Relaxed structures: amorphous Si78La22 oxynitride with 35% N

A learned potential made each cell by melting and quenching, and DFT then relaxed it at 0 K.

A cell of the glass, with its volume free (La8N22O41Si31), relaxed in r2SCAN+rVV10:
102
Lattice="11.1026 0 0 0 11.1026 0 0 0 11.1026" pbc="T T T"
La 9.068 5.673 0.131
Si 9.115 9.66 0.363
Si 4.163 5.894 0.537
N 1.798 7.82 0.522
O 9.272 8.088 0.528
Si 1.264 6.14 0.557
O 5.475 7.038 0.555
N 7.658 10.518 0.565
N 2.634 5.191 1.029
La 10.608 1.666 1.064
N 5.673 1.186 1.218
O 10.309 10.383 1.222
La 3.588 9.371 1.659
Si 6.835 0.168 1.836
O 3.706 2.912 1.776
N 7.418 5.323 1.789
N 0.061 5.989 1.767
Si 6.219 6.458 1.962
O 3.198 0.364 2.103
Si 4.347 1.477 2.248
O 1.091 3.469 2.344
Si 2.662 4.041 2.311
La 11.067 8.319 2.275
N 9.6 3.743 2.369
N 4.702 5.902 2.47
O 6.023 10.133 2.722
Si 11.01 4.616 2.757
O 6.803 7.712 2.842
O 7.909 0.887 2.881
Si 8.183 4.46 3.036
O 1.65 9.485 3.389
Si 6.135 8.862 3.725
O 4.944 1.558 3.751
N 2.948 4.515 3.948
N 7.034 3.609 4.017
O 4.557 8.594 4.046
Si 4.127 5.815 4.052
O 8.728 5.561 4.206
O 9.136 10.281 4.326
Si 8.348 0.631 4.444
N 0.249 5.274 4.389
O 9.94 7.816 4.456
Si 6.102 2.238 4.649
N 2.84 6.835 4.789
O 1.722 0.611 4.948
O 9.542 1.648 4.918
Si 1.557 10.085 4.887
Si 1.867 5.39 4.985
Si 9.992 6.19 5.006
O 6.944 9.139 5.05
N 5.46 5.973 5.242
Si 6.437 4.563 5.343
Si 9.887 9.226 5.34
Si 3.648 8.198 5.431
N 7.033 1.038 5.487
N 5.336 3.294 5.747
O 2.879 9.605 5.741
N 0.269 9.684 5.877
O 2.614 2.554 6.298
Si 1.619 1.302 6.391
Si 9.637 1.848 6.533
O 7.424 4.93 6.577
O 1.947 4.968 6.629
O 10.145 6.351 6.567
Si 7.349 9.05 6.612
O 8.978 9.194 6.707
Si 5.638 6.823 6.826
N 4.504 8.055 6.847
O 0.072 1.477 6.856
O 9.365 3.354 7.012
O 7.083 7.554 7.082
Si 5.285 2.887 7.344
O 8.728 0.83 7.442
O 6.617 10.267 7.379
Si 6.966 0.914 7.454
O 5.127 1.219 7.514
Si 2.548 3.667 7.501
O 2.064 0.469 7.785
Si 8.026 4.043 7.84
N 6.858 2.78 8.029
N 4.111 3.878 8.196
La 10.928 5.017 8.247
O 5.572 5.961 8.212
La 4.118 10.099 8.173
La 0.02 10.074 8.309
N 1.503 3.117 8.684
O 1.741 8.627 8.855
N 8.73 4.825 9.121
Si 4.436 5.347 9.158
O 6.86 0.574 9.279
Si 1.884 1.573 9.262
O 3.353 1.275 9.868
N 3.437 6.476 9.939
O 9.214 10.232 9.857
O 0.668 0.841 10.045
Si 2.618 8.003 10.099
Si 8.101 0.363 10.269
La 5.315 2.334 10.339
O 0.405 5.787 10.31
O 3.748 9.208 10.348
O 4.968 4.71 10.635
O 8.859 1.693 10.754

A cell of the glass, with its volume free (La9N21O40Si29), relaxed in r2SCAN+rVV10:
99
Lattice="11.0843 0 0 0 11.0843 0 0 0 11.0843" pbc="T T T"
O 6.487 0.076 0.067
La 1.707 5.886 0.173
N 4.535 2.022 0.456
Si 4.686 6.815 0.942
N 1.673 9.898 0.931
Si 5.216 0.591 1.107
O 9.701 1.489 1.086
La 9.021 4.014 1.08
N 3.395 7.752 1.094
O 0.415 3.841 1.172
O 4.392 10.307 1.153
Si 0.223 9.082 1.305
N 6.3 4.088 1.474
La 7.684 8.887 1.481
Si 3.116 9.313 1.601
Si 5.008 2.951 1.844
N 6.053 6.916 1.878
N 10.017 9.872 2.03
O 0.757 7.785 2.202
Si 9.651 0.379 2.347
N 5.527 1.46 2.611
Si 6.54 5.486 2.55
O 3.888 3.807 2.669
Si 0.461 4.037 2.757
O 8.134 5.816 2.858
O 8.123 0.19 2.983
N 1.538 5.43 3.05
N 9.99 4.083 3.311
O 3.281 9.401 3.251
O 1.666 0.262 3.445
O 10.443 1.244 3.47
Si 0.77 6.881 3.539
O 6.974 9.029 3.62
N 1.534 3.03 3.682
Si 2.693 4.321 3.71
O 10.261 6.75 3.856
Si 0.853 1.534 4.005
Si 9.313 5.409 4.007
O 6.119 5.069 4.076
Si 5.444 1.213 4.313
Si 7.583 10.4 4.327
Si 2.801 10.548 4.258
O 3.925 0.624 4.662
O 1.392 7.484 4.926
N 3.577 4.955 5.011
O 5.411 2.715 5.06
Si 5.161 4.297 5.148
N 6.426 0.181 5.171
O 8.72 9.706 5.269
La 7.194 7.394 5.511
O 0.706 1.248 5.584
N 8.784 5.417 5.61
O 4.93 7.524 5.735
O 2.367 10.051 5.719
La 10.834 9.865 6.056
Si 4.08 6.22 6.171
O 0.467 5.44 6.262
O 10.156 3.213 6.521
Si 1.221 6.872 6.485
Si 10.047 4.872 6.617
O 5.39 5.103 6.584
Si 0.038 1.952 6.902
La 4.416 10.62 6.918
N 2.807 6.747 7.175
O 0.258 7.895 7.296
N 10.227 0.685 7.479
O 1.374 2.344 7.705
O 7.223 7.478 7.841
N 9.587 5.129 8.23
O 9.286 9.509 8.226
O 3.062 9.397 8.3
La 7.79 3.521 8.405
Si 3.173 7.77 8.553
Si 9.243 11.066 8.598
O 6.108 9.754 8.706
O 7.743 0.702 8.808
N 5.03 0.988 8.925
O 4.775 7.531 8.905
Si 6.291 8.124 8.992
La 9.387 7.398 9.232
Si 1.603 2.805 9.283
O 3.222 2.968 9.327
Si 6.341 0.115 9.468
N 1.041 4.37 9.469
Si 10.482 4.483 9.561
O 2.044 7.52 9.652
Si 4.55 2.299 9.846
O 5.763 3.44 9.764
La 1.231 10.118 9.773
N 9.607 2.995 9.961
O 9.873 0.123 10.108
N 0.981 1.535 10.242
O 7.427 5.122 10.294
O 7.133 8.094 10.38
Si 10.438 1.615 10.632
O 10.177 5.629 10.745
Si 5.961 4.705 10.859
N 4.507 5.522 10.999
O 10.722 8.494 10.952

A cell of the glass, with its volume free (La8N22O39Si30), relaxed in r2SCAN+rVV10:
99
Lattice="11.0548 0 0 0 11.0548 0 0 0 11.0548" pbc="T T T"
O 5.066 1.272 0.095
N 6.706 4.874 0.242
N 10.339 10.886 0.236
La 7.374 1.241 0.363
O 2.031 1.901 0.627
O 9.439 5.632 0.563
O 8.665 3.032 0.747
Si 8.276 4.542 0.983
O 7.96 9.743 1.081
O 1.346 6.964 1.476
N 6.269 7.4 1.584
La 3.413 0.393 1.699
La 2.066 4.686 1.721
Si 6.183 5.744 1.712
O 1.497 9.732 1.842
Si 11.008 10.483 1.827
O 10.359 8.919 2.156
Si 0.839 8.228 2.275
O 7.659 5.11 2.433
O 3.597 2.509 2.546
N 4.824 4.992 2.509
O 5.676 10.962 2.824
N 10.94 0.623 2.886
O 8.116 0.763 3.006
La 7.551 8.736 3.103
O 0.521 4.623 3.206
Si 4.741 3.326 3.275
N 6.233 2.602 3.542
O 9.591 2.911 3.544
Si 9.639 1.234 3.645
Si 6.576 0.962 3.664
O 1.027 8.05 3.886
Si 4.475 5.641 4.114
O 3.203 6.672 4.248
Si 10.903 3.665 4.298
N 4.014 4.081 4.692
La 7.722 4.34 4.733
N 5.931 6.189 4.701
O 9.011 7.952 4.747
O 0.89 2.665 5.019
Si 1.88 7.274 4.972
N 9.55 0.904 5.299
O 6.102 8.765 5.262
N 6.749 0.415 5.357
N 10.025 4.459 5.533
O 1.071 6.213 5.852
Si 5.961 7.24 5.97
Si 8.163 1.081 6.139
O 2.235 8.4 6.14
Si 5.935 10.184 6.11
Si 4.214 3.551 6.273
Si 8.885 7.762 6.299
N 4.254 10.257 6.332
O 5.817 3.629 6.55
O 3.714 2.028 6.574
O 7.96 2.651 6.645
Si 10.884 5.422 6.554
N 7.411 6.998 6.804
La 0.164 1.722 6.877
Si 3.63 8.761 6.917
O 1.858 0.139 7.044
N 4.552 7.309 7.007
Si 3.414 0.52 7.16
N 9.804 6.583 7.236
O 9.145 9.097 7.249
O 3.678 4.667 7.338
O 6.622 9.79 7.543
O 8.404 0.554 7.645
Si 6.822 3.143 7.767
O 0.554 4.64 7.84
Si 8.274 6.092 7.946
Si 3.98 6.05 8.118
Si 8.142 10.106 8.12
La 0.639 8.825 8.296
N 7.528 4.589 8.383
O 3.179 8.931 8.48
O 10.593 10.749 8.649
N 3.986 0.387 8.786
O 2.487 6.322 8.799
N 6.195 2.26 9.002
Si 1.162 5.335 9.227
O 5.237 5.984 9.249
O 0.785 1.769 9.475
Si 4.718 1.73 9.604
O 3.444 2.784 9.599
O 11.033 6.443 9.628
N 8.051 6.67 9.573
Si 3.253 10.146 9.645
Si 6.749 5.387 9.71
N 7.985 10.037 9.756
Si 0.365 0.217 9.965
N 1.651 10.218 10.045
Si 1.942 2.685 10.291
N 1.444 4.28 10.449
Si 9.599 6.704 10.419
La 6.155 8.54 10.643
O 9.855 8.281 10.685
O 4.195 9.687 10.88
Si 9.111 9.722 10.957

A cell of the glass, with its volume free (La9N21O40Si29), relaxed in r2SCAN+rVV10:
99
Lattice="10.9722 0 0 0 10.9722 0 0 0 10.9722" pbc="T T T"
N 10.726 6.184 0.012
La 6.8 5.524 0.214
O 3.804 1.013 0.446
Si 5.337 1.586 0.413
N 1.367 9.119 0.508
O 9.597 8.389 0.721
Si 0.771 10.72 0.688
O 2.155 2.891 0.766
N 5.663 3.202 0.857
Si 8.885 9.796 1.048
O 10.143 10.866 1.217
Si 10.179 7.008 1.335
Si 2.751 1.589 1.595
N 5.272 8.889 1.559
Si 1.872 8.12 1.849
O 5.918 0.905 1.94
O 8.18 2.466 1.924
N 3.113 6.982 1.948
O 8.902 6.231 2.05
N 1.55 0.506 2.067
O 5.53 6.103 2.1
Si 6.584 2.642 2.191
La 3.608 4.602 2.281
N 7.859 9.973 2.265
O 0.447 7.367 2.35
Si 4.668 7.483 2.404
Si 6.256 10.091 2.447
O 3.464 2.231 2.864
O 2.412 9.13 3.073
Si 1.592 10.46 3.423
N 5.958 3.296 3.596
O 9.886 4.47 3.7
Si 9.066 5.852 3.66
O 0.077 9.965 3.804
La 9.771 2.249 3.97
O 4.899 7.645 4.096
N 5.733 10.166 4.066
O 7.586 5.514 4.324
O 2.406 4.96 4.355
N 9.569 7.367 4.362
La 4.699 1.263 4.631
O 2.316 0.255 4.654
Si 10.767 8.612 4.731
Si 6.721 4.205 4.775
Si 5.702 8.802 5.031
N 0.944 2.622 5.193
O 1.173 8.076 5.339
Si 1.438 4.223 5.446
O 7.746 3.137 5.484
O 7.135 8.118 5.655
O 0.207 5.297 5.846
La 3.027 7.063 5.776
Si 8.75 7.892 5.757
N 9.028 1.014 5.929
Si 1.661 1.232 5.866
O 5.585 4.661 5.891
N 9.755 9.235 6.029
O 6.23 1.214 6.437
O 4.852 8.844 6.423
Si 7.723 1.837 6.53
O 0.584 0.223 6.556
N 3.115 1.503 6.732
Si 9.964 10.825 6.669
N 2.361 4.407 6.934
O 9.046 6.691 6.875
Si 10.123 5.447 7.049
O 9.144 4.205 7.243
Si 5.362 4.699 7.523
Si 3.056 2.919 7.603
O 4.442 6.074 7.73
O 4.599 3.342 8.024
O 7.795 2.383 8.132
O 7.212 9.939 8.115
La 6.553 7.657 8.204
La 5.121 0.165 8.284
O 2.584 7.697 8.302
O 9.681 10.844 8.317
Si 8.046 4.005 8.438
N 6.723 5.034 8.409
Si 1.642 4.654 8.49
N 0.075 5.363 8.524
N 1.976 3.013 8.939
O 9.141 8.327 8.897
Si 8.575 9.816 8.962
Si 3.572 6.674 9.104
La 0.442 8.005 9.474
O 2.554 5.479 9.57
O 5.053 9.439 9.707
N 8.71 4.248 9.975
O 6.163 1.116 10.12
Si 10.285 4.877 10.092
N 4.727 6.928 10.254
N 0.72 0.884 10.416
Si 1.304 2.426 10.364
O 8.402 10.374 10.498
La 9.093 1.757 10.621
O 0.005 3.437 10.563
O 6.997 7.847 10.601
Si 5.441 8.377 10.856

A cell of the glass, with its volume free (La8N22O41Si31), relaxed in r2SCAN+rVV10:
102
Lattice="11.0416 0 0 0 11.0416 0 0 0 11.0416" pbc="T T T"
La 1.095 0.292 0.05
Si 6.308 1.921 0.192
Si 7.393 6.709 0.311
O 10.269 3.675 0.506
N 7.631 2.949 0.642
N 8.209 10.257 0.843
O 2.741 1.765 0.89
N 8.157 5.356 1.009
O 6.066 7.264 1.044
Si 9.401 8.845 1.172
N 5.799 0.91 1.472
O 9.994 1.35 1.51
Si 10.179 2.885 2
Si 7.672 3.983 2.03
O 1.668 6.117 2.043
Si 9.173 0.081 2.119
Si 6.698 10.643 2.052
O 3.618 7.757 2.221
N 10.368 9.961 2.233
O 9.16 7.727 2.324
La 10.345 5.897 2.414
Si 5.297 7.898 2.391
O 1.877 10.576 2.355
O 0.653 2.948 2.592
N 5.661 9.481 2.599
O 6.259 4.231 2.765
La 3.854 0.707 2.897
N 9.079 3.706 2.919
Si 2.346 7.133 3.096
N 7.903 0.162 3.204
Si 0.71 9.819 3.211
O 1.163 8.241 3.338
O 5.48 6.693 3.495
O 2.765 3.826 3.919
Si 5.999 5.26 4.002
Si 1.29 3.133 4.083
O 7.441 5.548 4.647
N 2.714 6.469 4.603
O 0.375 4.361 4.7
O 0.498 10.36 4.731
Si 7.936 0.141 4.948
O 1.457 1.886 5.023
Si 3.376 4.914 4.97
N 4.996 4.47 5.112
O 3.91 9.9 5.09
O 8.611 1.647 5.244
N 4.473 1.561 5.331
N 8.923 10.005 5.609
N 6.512 10.806 5.749
Si 4.9 0.029 5.917
O 9.032 6.997 5.94
Si 5.209 2.94 6.018
Si 8.208 5.57 6.025
Si 10.491 10.213 5.995
Si 2.03 6.538 6.213
N 9.222 4.236 6.258
Si 10.923 4.489 6.253
Si 8.393 2.692 6.444
O 5.198 7.825 6.4
Si 3.97 8.834 6.411
O 6.8 3.045 6.453
O 2.806 5.093 6.545
N 0.386 6.135 6.648
N 2.51 8.013 6.922
N 10.924 8.83 6.926
Si 10.219 7.306 7.033
O 10.83 0.418 7.076
La 7.184 8.901 7.054
La 2.236 1.732 7.315
O 0.597 3.504 7.29
O 4.349 3.095 7.389
O 7.32 5.779 7.392
N 4.337 10.246 7.435
O 8.9 2.013 7.834
Si 1.288 8.773 7.862
Si 10.084 1.07 8.404
O 1.833 10.201 8.374
N 9.414 7.1 8.569
Si 8.194 5.844 8.805
Si 3.51 10.28 8.946
La 4.604 4.649 9.027
O 0.794 7.867 9.134
O 7.315 9.508 9.244
O 0.247 1.732 9.282
N 8.956 4.48 9.354
O 9.439 0.011 9.484
La 0.68 4.343 9.549
O 2.649 3.151 9.562
N 3.263 0.687 9.663
O 2.748 5.736 9.715
O 6.929 6.279 9.811
O 3.574 8.977 9.884
Si 10.332 7.553 10.01
O 7.018 0.957 10.089
Si 7.934 10.677 10.112
Si 3.543 2.103 10.511
N 5.047 2.858 10.595
Si 8.702 4.063 10.916
O 10.954 6.325 10.898
La 2.37 7.386 11.011
O 8.632 7.761 10.987
O 10.625 8.901 10.998

A cell of the glass, with its volume free (La9N21O40Si29), relaxed in r2SCAN+rVV10:
99
Lattice="11.0418 0 0 0 11.0418 0 0 0 11.0418" pbc="T T T"
O 1.643 7.215 0.097
N 0.85 2.076 0.313
N 4.423 0.985 0.353
Si 3.677 4.847 0.465
O 6.937 5.263 0.616
La 9.456 2.11 0.847
La 0.012 5.845 0.757
N 8.923 8.752 0.824
O 3.418 9.23 0.805
O 3.981 6.42 0.943
Si 9.974 10.075 1.036
Si 2.814 7.683 1.077
N 4.811 3.69 1.192
O 2.212 4.461 1.156
N 6.438 8.55 1.352
Si 1.491 2.984 1.528
O 0.401 9.6 1.484
Si 4.378 2.023 1.661
Si 6.264 4.381 1.751
Si 7.89 8.588 2.201
O 9.419 0.04 2.283
O 7.349 3.232 2.251
O 0.122 3.548 2.271
N 2.773 2.103 2.384
O 8.332 7.147 2.807
N 2.541 7.729 2.777
La 1.787 10.379 2.93
N 5.45 1.609 3.051
O 6.12 5.325 3.059
N 11.016 6.429 3.221
La 5.081 7.767 3.3
O 7.782 9.619 3.492
O 4.335 10.087 3.49
Si 6.906 2.374 3.59
Si 9.456 6.626 3.842
O 8.146 1.39 3.851
Si 1.35 7.216 3.86
Si 8.72 10.883 4.001
Si 4.882 0.399 4.097
O 0.95 1.54 4.126
Si 2.404 2.22 4.061
O 8.776 5.127 4.171
Si 7.101 5.115 4.428
O 10.223 10.408 4.548
La 11 3.803 4.694
O 0.968 8.697 4.658
O 3.422 1.082 4.81
O 6.804 3.512 4.761
N 2.544 3.65 4.826
O 1.843 6.355 5.18
N 6.734 6.474 5.246
N 9.523 7.669 5.169
Si 10.534 9.03 5.326
N 5.563 0.565 5.649
O 4.482 7.82 5.722
O 8.165 10.835 5.744
O 4.573 5.176 6.038
Si 3.391 4.109 6.167
Si 5.415 6.565 6.208
Si 4.131 1.194 6.408
O 9.906 3.161 6.388
Si 6.827 11.025 6.625
Si 1.562 6.305 6.791
O 4.172 2.771 6.86
O 10.943 6.192 6.92
Si 9.684 7.354 6.855
O 10.382 8.921 6.991
N 2.266 4.799 7.299
O 6.375 9.58 7.381
N 3.422 0.232 7.499
O 2.065 7.488 7.704
O 5.711 6.829 7.816
La 3.873 8.82 7.801
N 8.592 6.761 7.874
O 0.736 0.009 8.015
N 6.876 0.807 8.162
La 9.623 4.376 8.151
La 9.647 0.086 8.46
Si 2.145 0.505 8.566
Si 7.127 6.457 8.623
O 1.982 2.143 8.877
Si 6.404 10.34 8.912
Si 2.305 4.55 8.97
N 7.144 4.775 8.97
O 10.247 2.237 9.287
La 5.423 2.565 9.442
N 0.786 4.396 9.623
N 5.041 9.871 9.71
Si 0.698 2.676 9.821
N 3.703 4.53 9.843
O 7.671 9.829 9.823
O 2.527 10.69 9.912
O 7.071 7.35 9.99
Si 7.695 4.401 10.496
O 7.382 2.788 10.677
O 9.902 0.028 10.805
O 9.286 4.542 10.833
Si 3.926 10.496 10.8
Si 7.376 8.61 10.948
